Relaxed structures: Fm-3m BaF2(110) on P21/m ZrS3(001)

2 cells of BaF2(110) on 3 of ZrS3(001), with [001] along [1-10]; the film is strained by +2.3% and +2.3% in the plane and −1.9% along its normal. The learned potential PET-MAD placed the film on the substrate, for up to three pairs of terminations. DFT then relaxed up to 6 Å on each side of the interface, with the rest of the substrate held and the rest of the film rigid, and the same atoms of each slab alone.

The interface (18 Ba, 36 F, 54 S and 18 Zr atoms), relaxed in r2SCAN+rVV10:
126
Lattice="3.6367 5.1429 0 -7.2734 5.1429 0 0 0 57.6" pbc="T T F"
S -2.734 1.978 6.932
S 0.903 1.978 6.932
S -6.364 5.057 6.926
S -2.727 5.057 6.926
S 0.91 5.057 6.926
S -2.734 7.121 6.932
Zr -0.911 0.947 8.501
Zr -4.548 6.089 8.501
Zr -0.911 6.089 8.501
S -4.546 3.519 9.414
S -0.909 3.518 9.414
S -4.546 8.661 9.414
S -6.365 6.085 10.365
S -2.728 6.085 10.365
S 0.908 6.085 10.365
Zr -2.727 3.515 11.277
Zr 0.909 3.515 11.277
Zr -2.727 8.658 11.277
S -0.909 2.474 12.837
S -4.546 7.617 12.837
S -0.909 7.617 12.837
S -4.546 4.537 12.856
S -0.909 4.537 12.856
S 2.728 4.537 12.856
S -2.727 3.149 15.896
S 0.909 3.149 15.896
S -6.364 6.229 15.876
S -2.727 6.229 15.876
S 0.909 6.229 15.876
S -2.727 8.292 15.896
Zr -0.909 2.108 17.456
Zr -4.546 7.251 17.456
Zr -0.909 7.251 17.456
S -4.546 4.681 18.353
S -0.909 4.681 18.353
S 2.728 4.681 18.353
S -2.727 2.108 19.326
S 0.909 2.108 19.326
S -2.727 7.251 19.326
Zr -6.364 4.681 20.223
Zr -2.727 4.681 20.223
Zr 0.909 4.681 20.223
S -4.546 3.64 21.783
S -0.909 3.64 21.783
S -4.546 5.703 21.803
S -0.909 5.703 21.803
S 2.728 5.703 21.803
S -4.546 8.783 21.783
S -2.727 2.251 24.823
S 0.909 2.251 24.823
S -2.727 4.315 24.843
S 0.909 4.315 24.843
S -2.727 7.394 24.823
S -2.727 9.458 24.843
Zr -4.546 3.274 26.402
Zr -0.909 3.274 26.402
Zr -4.546 8.417 26.402
S -0.916 0.703 27.297
S -4.539 5.846 27.297
S -0.91 5.846 27.308
S -2.728 3.274 28.275
S 0.91 3.274 28.271
S -2.728 8.416 28.271
Zr -6.364 5.846 29.155
Zr 0.907 5.839 29.177
Zr -2.727 5.853 29.177
S -0.906 1.743 30.719
S -4.55 4.805 30.719
S 2.733 4.814 30.746
S -4.552 6.877 30.747
S -0.912 4.811 30.759
S -0.908 6.88 30.758
F -0.096 3.151 33.692
Ba -2.748 3.273 33.719
F -3.719 5.735 33.669
F 1.858 5.955 33.665
F -1.765 8.538 33.69
Ba -6.384 5.845 33.759
F -1.832 4.573 35.739
Ba 0.884 4.561 35.665
Ba -2.744 7.131 35.665
F -0.028 7.118 35.739
F -5.458 7.146 35.755
F -3.676 9.688 35.755
Ba -2.749 3.275 37.887
F -0.036 3.256 37.867
Ba -6.386 5.846 37.895
F -3.67 5.826 37.868
F 1.809 5.866 37.868
F -1.825 8.436 37.867
F -1.828 4.578 40.007
Ba 0.889 4.56 40.007
F -5.465 7.15 40.007
Ba -2.748 7.131 40.007
F -0.033 7.115 40.008
F -3.67 9.687 40.008
Ba -2.748 3.274 42.141
F -0.033 3.258 42.142
Ba -6.385 5.845 42.141
F -3.67 5.829 42.142
F 1.809 5.864 42.141
F -1.828 8.436 42.141
F -1.828 4.578 44.275
Ba 0.889 4.56 44.275
F -5.465 7.15 44.275
Ba -2.748 7.131 44.275
F -0.033 7.115 44.276
F -3.67 9.687 44.276
Ba -2.749 3.274 46.398
F -0.03 3.263 46.431
Ba -6.386 5.846 46.398
F -3.666 5.835 46.431
F 1.808 5.862 46.432
F -1.829 8.434 46.432
F -1.832 4.57 48.555
Ba 0.889 4.559 48.647
F -5.469 7.142 48.555
Ba -2.748 7.13 48.647
F -0.027 7.123 48.557
F -3.664 9.694 48.557
F -0.105 3.152 50.637
Ba -2.749 3.272 50.562
F -3.742 5.723 50.637
Ba -6.386 5.844 50.562
F 1.883 5.963 50.647
F -1.754 8.534 50.647

The strained slab of Fm-3m BaF2(110) alone (18 Ba and 36 F atoms), relaxed in r2SCAN+rVV10:
54
Lattice="3.6367 5.1429 0 -7.2734 5.1429 0 0 0 30.24" pbc="T T F"
F -0.109 3.157 6.624
F -3.748 5.731 6.621
F 1.875 5.967 6.613
F -1.758 8.539 6.614
Ba -2.751 3.276 6.7
Ba -6.39 5.849 6.698
Ba 0.881 4.563 8.614
Ba -2.754 7.134 8.611
F -1.836 4.579 8.707
F -5.471 7.146 8.707
F -0.034 7.126 8.706
F -3.671 9.697 8.706
F -0.035 3.266 10.834
F -3.673 5.838 10.835
F 1.802 5.867 10.836
F -1.834 8.438 10.836
Ba -2.755 3.277 10.867
Ba -6.391 5.849 10.865
F -1.834 4.58 12.988
Ba 0.883 4.562 12.988
Ba -2.754 7.133 12.988
F -0.039 7.117 12.988
F -5.471 7.152 12.988
F -3.676 9.688 12.988
Ba -2.754 3.276 15.122
F -0.039 3.26 15.123
Ba -6.391 5.847 15.122
F -3.676 5.831 15.123
F 1.803 5.866 15.122
F -1.834 8.438 15.122
F -1.834 4.58 17.256
Ba 0.883 4.562 17.256
Ba -2.754 7.133 17.256
F -0.039 7.117 17.257
F -5.471 7.152 17.256
F -3.676 9.688 17.257
Ba -2.755 3.276 19.379
F -0.036 3.265 19.412
Ba -6.392 5.848 19.379
F -3.672 5.837 19.412
F 1.802 5.864 19.413
F -1.835 8.436 19.413
F -1.838 4.572 21.536
F -5.475 7.144 21.536
F -0.033 7.125 21.538
F -3.67 9.696 21.538
Ba 0.883 4.561 21.628
Ba -2.754 7.132 21.628
Ba -2.755 3.274 23.543
Ba -6.392 5.846 23.543
F -0.111 3.154 23.617
F -3.748 5.725 23.617
F 1.877 5.965 23.627
F -1.76 8.536 23.627
